Relaxed structures from a DFT study of these cases:
- C in place of one Si atom in the top plane of the Ni/Si-terminated NiSi(111) surface; axes b < a < c
- C in place of one Si atom 0.3 Å below the Ni/Si-terminated NiSi(111) surface; axes b < a < c
- C in place of one Si atom 2.5 Å below the Ni/Si-terminated NiSi(111) surface; axes b < a < c
- C in place of one Si atom 4.9 Å below the Ni/Si-terminated NiSi(111) surface; axes b < a < c

They can include metastable forms, forms that only their symmetry keeps from distorting, and reference structures, such as a clean host or a free molecule. Many lattices were held, and may come from another functional. Learned potentials proposed many of the starting structures, and made any amorphous part.

A slab (1 C, 36 Ni and 39 Si atoms), relaxed in rev-vdW-DF2 with the first 26 atoms held:
76
Lattice="10.154 0 0 -0.47 7.5943 0 0 0 24.3" pbc="T T F"
Si 8.977 0.833 5.5
Si 3.665 4.63 5.5
Ni 1.128 0.699 5.714
Ni 5.97 4.496 5.714
Si 5.958 2.223 5.849
Si 0.646 6.02 5.849
Si 3.379 1.497 5.925
Si 8.221 5.294 5.925
Ni 8.209 3.022 6.06
Ni 2.897 6.819 6.06
Si 0.36 2.887 6.274
Si 5.202 6.684 6.274
Ni 7.278 0.711 7.01
Ni 1.966 4.508 7.01
Ni 4.285 3.147 7.279
Ni 9.127 6.944 7.279
Si 1.049 0.97 8.015
Si 5.891 4.768 8.015
Ni 3.354 0.836 8.229
Ni 8.196 4.633 8.229
Si 5.605 1.635 8.44
Si 8.184 2.361 8.365
Si 0.293 5.432 8.44
Si 2.872 6.158 8.365
Ni 0.281 3.159 8.575
Ni 5.123 6.956 8.575
Si 2.585 3.021 8.763
Si 7.426 6.822 8.777
Ni 9.499 0.852 9.548
Ni 4.192 4.656 9.556
Ni 6.496 3.296 9.806
Ni 1.178 7.085 9.81
Si 3.234 1.136 10.526
Si 8.071 4.945 10.519
Ni 5.557 1.006 10.735
Ni 0.237 4.797 10.772
Si 0.23 2.513 10.886
Si 5.044 6.338 10.89
Si 7.801 1.765 10.959
Si 2.495 5.58 10.955
Ni 2.456 3.306 11.063
Ni 7.31 7.098 11.109
Si 4.776 3.176 11.315
Si 9.629 6.969 11.307
Ni 6.345 4.831 12.027
Ni 1.552 1.009 12.074
Ni 8.661 3.475 12.24
Ni 3.377 7.251 12.293
Si 5.439 1.315 13.041
Si 0.056 5.06 13.141
Ni 2.389 4.927 13.22
Ni 7.747 1.162 13.286
Si 9.957 1.94 13.416
Si 2.345 2.708 13.389
Si 7.241 6.457 13.45
Si 4.628 5.708 13.491
Ni 4.637 3.448 13.601
Ni 9.458 7.244 13.564
Si 6.993 3.391 13.777
Si 1.651 7.046 13.834
Ni 3.624 1.165 14.384
Ni 5.463 7.394 14.75
Ni 0.642 3.572 14.887
Ni 8.598 5.121 14.86
Ni 9.652 1.282 15.592
Si 7.312 1.399 15.669
Si 2.231 4.994 15.708
Ni 4.49 5.011 15.688
Si -0.091 6.781 15.812
Si 1.673 1.857 15.949
Si 6.609 5.901 15.912
Si 4.593 2.756 16.007
Ni 6.659 3.64 15.982
Ni 2.161 7.224 16.054
Si 8.873 3.278 16.246
C 3.381 1.436 16.391

A slab (1 C, 36 Ni and 39 Si atoms), relaxed in rev-vdW-DF2 with the first 26 atoms held:
76
Lattice="10.154 0 0 -0.47 7.5943 0 0 0 24.3" pbc="T T F"
Si 8.977 0.833 5.5
Si 3.665 4.63 5.5
Ni 1.128 0.699 5.714
Ni 5.97 4.496 5.714
Si 5.958 2.223 5.849
Si 0.646 6.02 5.849
Si 3.379 1.497 5.925
Si 8.221 5.294 5.925
Ni 8.209 3.022 6.06
Ni 2.897 6.819 6.06
Si 0.36 2.887 6.274
Si 5.202 6.684 6.274
Ni 7.278 0.711 7.01
Ni 1.966 4.508 7.01
Ni 4.285 3.147 7.279
Ni 9.127 6.944 7.279
Si 1.049 0.97 8.015
Si 5.891 4.768 8.015
Ni 3.354 0.836 8.229
Ni 8.196 4.633 8.229
Si 5.605 1.635 8.44
Si 8.184 2.361 8.365
Si 0.293 5.432 8.44
Si 2.872 6.158 8.365
Ni 0.281 3.159 8.575
Ni 5.123 6.956 8.575
Si 2.584 3.024 8.78
Si 7.428 6.819 8.776
Ni 9.504 0.854 9.55
Ni 4.191 4.648 9.557
Ni 6.494 3.293 9.804
Ni 1.189 7.09 9.801
Si 3.245 1.141 10.52
Si 8.09 4.929 10.521
Ni 5.565 1.008 10.756
Ni 0.256 4.797 10.76
Si 7.821 1.782 10.95
Si 0.222 2.528 10.89
Si 5.07 6.33 10.872
Si 2.501 5.567 10.955
Ni 2.479 3.295 11.11
Ni 7.32 7.098 11.097
Si 4.793 3.179 11.328
Si 9.637 6.966 11.297
Ni 1.536 1.025 12.035
Ni 6.38 4.812 12.031
Ni 8.698 3.469 12.283
Ni 3.378 7.262 12.265
Si 5.444 1.305 13.075
Si 0.12 5.067 13.099
Ni 7.738 1.133 13.236
Ni 2.434 4.928 13.257
Si 2.42 2.643 13.448
Si 4.687 5.732 13.409
Si 7.245 6.458 13.43
Si 9.982 1.95 13.499
Ni 4.667 3.465 13.64
Ni 9.477 7.272 13.563
Si 1.637 7.114 13.744
Si 7.008 3.323 13.79
Ni 3.79 1.121 14.633
Ni 8.602 5.003 14.67
Ni 0.724 3.6 14.881
Ni 5.473 7.421 14.869
Si 7.555 1.361 15.634
Si 2.215 5.2 15.65
Ni 9.996 1.335 15.743
Ni 4.498 5.366 15.701
C 3.649 7.083 15.667
Si 9.666 6.676 15.868
Si 2.104 2.135 16.033
Si 4.427 3.079 16.006
Ni 6.653 3.661 15.965
Si 6.869 5.953 15.975
Ni 1.72 7.419 15.978
Si 8.948 3.322 16.302

A slab (1 C, 36 Ni and 39 Si atoms), relaxed in rev-vdW-DF2 with the first 26 atoms held:
76
Lattice="10.154 0 0 -0.47 7.5943 0 0 0 24.3" pbc="T T F"
Si 8.977 0.833 5.5
Si 3.665 4.63 5.5
Ni 1.128 0.699 5.714
Ni 5.97 4.496 5.714
Si 5.958 2.223 5.849
Si 0.646 6.02 5.849
Si 3.379 1.497 5.925
Si 8.221 5.294 5.925
Ni 8.209 3.022 6.06
Ni 2.897 6.819 6.06
Si 0.36 2.887 6.274
Si 5.202 6.684 6.274
Ni 7.278 0.711 7.01
Ni 1.966 4.508 7.01
Ni 4.285 3.147 7.279
Ni 9.127 6.944 7.279
Si 1.049 0.97 8.015
Si 5.891 4.768 8.015
Ni 3.354 0.836 8.229
Ni 8.196 4.633 8.229
Si 5.605 1.635 8.44
Si 8.184 2.361 8.365
Si 0.293 5.432 8.44
Si 2.872 6.158 8.365
Ni 0.281 3.159 8.575
Ni 5.123 6.956 8.575
Si 2.584 3.025 8.774
Si 7.425 6.82 8.778
Ni 9.504 0.837 9.546
Ni 4.19 4.652 9.552
Ni 6.503 3.296 9.811
Ni 1.175 7.086 9.811
Si 3.235 1.147 10.517
Si 8.087 4.946 10.517
Ni 5.56 1.009 10.738
Ni 0.249 4.805 10.796
Si 7.806 1.746 10.941
Si 0.218 2.523 10.868
Si 2.501 5.577 10.949
Si 5.065 6.332 10.88
Ni 2.469 3.303 11.097
Ni 7.315 7.091 11.113
Si 4.791 3.182 11.312
Si 9.632 6.966 11.338
Ni 1.525 1.025 12.036
Ni 6.379 4.834 12.046
Ni 8.657 3.445 12.209
Ni 3.395 7.278 12.257
Si 5.444 1.325 13.059
Ni 2.393 4.928 13.218
Si 0.017 5.029 13.183
Ni 7.749 1.165 13.287
Si 9.97 1.988 13.448
Si 2.356 2.676 13.433
Si 4.652 5.742 13.441
Si 7.264 6.461 13.463
Ni 4.642 3.474 13.592
Ni 9.498 7.282 13.632
Si 1.682 7.084 13.727
Si 7.01 3.4 13.784
Ni 3.694 1.175 14.516
Ni 5.439 7.436 14.836
Ni 0.662 3.575 14.92
Ni 8.677 5.348 15.089
Si 2.119 5.168 15.623
C 9.528 6.967 15.609
Ni 9.797 1.234 15.655
Si 7.407 1.402 15.683
Ni 4.477 5.149 15.658
Si 4.441 2.902 15.95
Si 6.652 5.929 15.949
Ni 1.18 7.392 15.883
Si 2.021 2.062 16.024
Ni 6.635 3.649 15.965
Si 8.902 3.301 16.212
Si 3.491 7.155 16.207

A slab (1 C, 36 Ni and 39 Si atoms), relaxed in rev-vdW-DF2 with the first 26 atoms held:
76
Lattice="10.154 0 0 -0.47 7.5943 0 0 0 24.3" pbc="T T F"
Si 8.977 0.833 5.5
Si 3.665 4.63 5.5
Ni 1.128 0.699 5.714
Ni 5.97 4.496 5.714
Si 5.958 2.223 5.849
Si 0.646 6.02 5.849
Si 3.379 1.497 5.925
Si 8.221 5.294 5.925
Ni 8.209 3.022 6.06
Ni 2.897 6.819 6.06
Si 0.36 2.887 6.274
Si 5.202 6.684 6.274
Ni 7.278 0.711 7.01
Ni 1.966 4.508 7.01
Ni 4.285 3.147 7.279
Ni 9.127 6.944 7.279
Si 1.049 0.97 8.015
Si 5.891 4.768 8.015
Ni 3.354 0.836 8.229
Ni 8.196 4.633 8.229
Si 5.605 1.635 8.44
Si 8.184 2.361 8.365
Si 0.293 5.432 8.44
Si 2.872 6.158 8.365
Ni 0.281 3.159 8.575
Ni 5.123 6.956 8.575
Si 2.586 3.021 8.783
Si 7.428 6.824 8.779
Ni 4.191 4.657 9.544
Ni 9.506 0.855 9.569
Ni 6.505 3.298 9.797
Ni 1.187 7.081 9.809
Si 3.238 1.134 10.524
Si 8.095 4.938 10.517
Ni 5.567 1.009 10.743
Ni 0.261 4.798 10.756
Si 0.233 2.528 10.883
Si 5.057 6.339 10.875
Si 7.811 1.784 10.987
Si 2.511 5.577 10.976
Ni 2.478 3.299 11.113
Ni 7.323 7.112 11.101
Si 4.79 3.169 11.276
Si 9.635 6.954 11.329
Ni 6.363 4.82 12.007
Ni 1.531 0.996 12.051
Ni 8.697 3.48 12.283
Ni 3.392 7.28 12.293
Si 5.461 1.32 13.066
Si 0.17 5.02 13.094
Ni 7.758 1.193 13.322
Ni 2.457 4.921 13.274
Si 9.99 1.924 13.417
Si 7.185 6.49 13.394
Si 2.37 2.664 13.457
Ni 4.634 3.478 13.541
Si 4.682 5.741 13.451
Ni 9.473 7.212 13.61
Si 6.979 3.411 13.789
Si 1.695 7.093 13.823
Ni 3.725 1.227 14.572
Ni 8.626 5.027 14.58
Ni 5.45 7.412 14.831
Ni 0.659 3.427 14.963
Ni 9.538 1.131 15.548
C 8.789 6.826 15.565
Si 7.149 1.545 15.68
Si 2.13 4.974 15.709
Ni 4.414 5.191 15.678
Si 4.631 2.941 15.848
Ni 0.557 6.814 15.815
Si 1.753 1.483 15.881
Ni 6.704 3.866 15.978
Si 6.99 6.139 15.959
Si 8.87 3.263 16.187
Si 3.142 7.136 16.164

A slab (1 C, 36 Ni and 39 Si atoms), relaxed in rev-vdW-DF2 with the first 26 atoms held:
76
Lattice="10.154 0 0 -0.47 7.5943 0 0 0 24.3" pbc="T T F"
Si 8.977 0.833 5.5
Si 3.665 4.63 5.5
Ni 1.128 0.699 5.714
Ni 5.97 4.496 5.714
Si 5.958 2.223 5.849
Si 0.646 6.02 5.849
Si 3.379 1.497 5.925
Si 8.221 5.294 5.925
Ni 8.209 3.022 6.06
Ni 2.897 6.819 6.06
Si 0.36 2.887 6.274
Si 5.202 6.684 6.274
Ni 7.278 0.711 7.01
Ni 1.966 4.508 7.01
Ni 4.285 3.147 7.279
Ni 9.127 6.944 7.279
Si 1.049 0.97 8.015
Si 5.891 4.768 8.015
Ni 3.354 0.836 8.229
Ni 8.196 4.633 8.229
Si 5.605 1.635 8.44
Si 8.184 2.361 8.365
Si 0.293 5.432 8.44
Si 2.872 6.158 8.365
Ni 0.281 3.159 8.575
Ni 5.123 6.956 8.575
Si 2.584 3.017 8.745
Si 7.427 6.822 8.768
Ni 9.508 0.852 9.554
Ni 4.184 4.661 9.57
Ni 6.495 3.304 9.81
Ni 1.19 7.095 9.811
Si 3.244 1.142 10.514
Si 8.08 4.959 10.514
Ni 0.24 4.797 10.728
Ni 5.557 1.012 10.758
Si 7.821 1.78 10.933
Si 0.252 2.504 10.901
Si 5.03 6.342 10.897
Ni 2.453 3.29 11.036
Si 2.463 5.556 11.01
Ni 7.308 7.109 11.08
Si 4.776 3.185 11.331
Si 9.651 7.011 11.333
Ni 6.372 4.836 12.04
Ni 1.635 1.062 12.186
Ni 8.693 3.473 12.246
Ni 3.294 7.261 12.285
Si 0.138 5.083 13.033
Si 5.444 1.292 13.069
Ni 7.765 1.161 13.225
Si 2.383 2.999 13.398
Si 7.327 6.508 13.388
Si 9.996 2.009 13.489
Si 4.72 5.79 13.452
Ni 4.683 3.494 13.637
Ni 2.368 5.354 13.603
Ni -0.448 7.294 13.606
C 1.761 7.348 13.569
Si 7.012 3.329 13.772
Ni 3.528 1.179 14.284
Ni 8.581 4.981 14.508
Ni 5.593 7.41 14.844
Ni 0.682 3.679 14.903
Ni 1.348 7.288 15.427
Si 7.536 1.389 15.633
Ni 9.901 1.39 15.69
Ni 4.577 5.157 15.672
Si 2.022 2.009 15.939
Si 4.351 2.9 15.94
Ni 6.598 3.561 15.948
Si 9.242 6.753 15.894
Si 2.254 5.055 15.951
Si 6.876 5.84 15.994
Si 3.558 7.17 16.016
Si 8.883 3.391 16.259

A slab (1 C, 36 Ni and 39 Si atoms), relaxed in rev-vdW-DF2 with the first 26 atoms held:
76
Lattice="10.154 0 0 -0.47 7.5943 0 0 0 24.3" pbc="T T F"
Si 8.977 0.833 5.5
Si 3.665 4.63 5.5
Ni 1.128 0.699 5.714
Ni 5.97 4.496 5.714
Si 5.958 2.223 5.849
Si 0.646 6.02 5.849
Si 3.379 1.497 5.925
Si 8.221 5.294 5.925
Ni 8.209 3.022 6.06
Ni 2.897 6.819 6.06
Si 0.36 2.887 6.274
Si 5.202 6.684 6.274
Ni 7.278 0.711 7.01
Ni 1.966 4.508 7.01
Ni 4.285 3.147 7.279
Ni 9.127 6.944 7.279
Si 1.049 0.97 8.015
Si 5.891 4.768 8.015
Ni 3.354 0.836 8.229
Ni 8.196 4.633 8.229
Si 5.605 1.635 8.44
Si 8.184 2.361 8.365
Si 0.293 5.432 8.44
Si 2.872 6.158 8.365
Ni 0.281 3.159 8.575
Ni 5.123 6.956 8.575
Si 2.588 3.018 8.791
Si 7.43 6.822 8.771
Ni 9.509 0.863 9.542
Ni 4.175 4.667 9.564
Ni 6.49 3.3 9.774
Ni 1.204 7.084 9.808
Si 8.087 4.93 10.511
Si 3.242 1.088 10.576
Ni 0.245 4.799 10.716
Ni 5.572 1.004 10.758
Si 7.833 1.813 10.935
Si 0.239 2.532 10.885
Si 5.013 6.35 10.894
Ni 2.478 3.303 11.111
Si 2.46 5.575 11.08
Ni 7.317 7.114 11.077
Si 4.779 3.151 11.267
Si 9.632 6.973 11.266
Ni 6.357 4.787 11.973
Ni 1.498 0.995 12.056
Ni 8.729 3.492 12.289
Ni 3.322 7.224 12.421
Si 0.185 5.266 13.038
Si 5.38 1.278 13.069
Ni 7.659 1.151 13.173
Si 9.961 1.894 13.41
Si 2.348 2.653 13.409
Ni 2.475 4.949 13.439
Si 4.729 5.65 13.379
Si 7.124 6.461 13.373
Ni 4.611 3.419 13.538
Ni 9.235 7.253 13.467
Si 6.946 3.297 13.741
Ni 8.468 4.95 14.447
Ni 1.277 7.071 14.427
Ni 3.686 1.235 14.615
Ni 0.529 3.691 14.709
Ni 5.5 7.347 14.842
Si 3.288 6.693 15.172
Si 7.463 1.37 15.55
Ni 9.852 1.262 15.599
Ni 4.549 4.941 15.671
Si 1.848 1.925 15.825
Si 4.851 2.649 15.826
C 0.845 5.544 15.817
Si 9.477 6.599 15.834
Ni 6.793 3.658 15.969
Si 6.889 5.908 15.96
Si 2.317 4.445 16.084
Si 8.969 3.261 16.289

A slab (1 C, 36 Ni and 39 Si atoms), relaxed in rev-vdW-DF2 with the first 26 atoms held:
76
Lattice="10.154 0 0 -0.47 7.5943 0 0 0 24.3" pbc="T T F"
Si 8.977 0.833 5.5
Si 3.665 4.63 5.5
Ni 1.128 0.699 5.714
Ni 5.97 4.496 5.714
Si 5.958 2.223 5.849
Si 0.646 6.02 5.849
Si 3.379 1.497 5.925
Si 8.221 5.294 5.925
Ni 8.209 3.022 6.06
Ni 2.897 6.819 6.06
Si 0.36 2.887 6.274
Si 5.202 6.684 6.274
Ni 7.278 0.711 7.01
Ni 1.966 4.508 7.01
Ni 4.285 3.147 7.279
Ni 9.127 6.944 7.279
Si 1.049 0.97 8.015
Si 5.891 4.768 8.015
Ni 3.354 0.836 8.229
Ni 8.196 4.633 8.229
Si 5.605 1.635 8.44
Si 8.184 2.361 8.365
Si 0.293 5.432 8.44
Si 2.872 6.158 8.365
Ni 0.281 3.159 8.575
Ni 5.123 6.956 8.575
Si 2.585 3.019 8.768
Si 7.44 6.845 8.811
Ni 9.556 0.837 9.635
Ni 4.197 4.669 9.561
Ni 6.489 3.294 9.791
Ni 1.054 7.085 9.894
Si 3.225 1.133 10.509
Si 8.087 4.932 10.497
Ni 5.573 1.014 10.744
Ni 0.221 4.865 10.757
Si 7.816 1.787 10.942
Si 0.195 2.623 10.877
Si 2.493 5.587 10.932
Si 5.129 6.361 10.871
Ni 2.463 3.308 11.082
Ni 7.605 7.1 11.167
C -0.437 7.162 11.154
Si 4.777 3.175 11.298
Ni 1.435 1.002 11.941
Ni 6.364 4.816 11.995
Ni 3.362 7.265 12.247
Ni 8.662 3.501 12.256
Si 5.411 1.287 13.058
Si 0.124 5.057 13.053
Ni 9.412 7.23 13.143
Ni 7.71 1.147 13.202
Ni 2.413 4.929 13.216
Si 9.937 1.941 13.445
Si 2.344 2.643 13.375
Si 4.65 5.741 13.429
Si 7.188 6.454 13.406
Ni 4.622 3.458 13.569
Si 1.584 7.129 13.71
Si 6.947 3.316 13.758
Ni 3.692 1.168 14.516
Ni 8.555 4.965 14.517
Ni 0.689 3.601 14.848
Ni 5.535 7.401 14.83
Si 7.519 1.376 15.601
Si 2.177 5.201 15.597
Ni 4.563 5.151 15.649
Ni 9.898 1.368 15.671
Si 9.393 6.735 15.675
Si 4.438 2.921 15.92
Ni 1.394 7.425 15.926
Si 2.034 2.106 15.994
Ni 6.65 3.598 15.956
Si 6.861 5.884 15.957
Si 8.921 3.366 16.213
Si 3.641 7.157 16.194
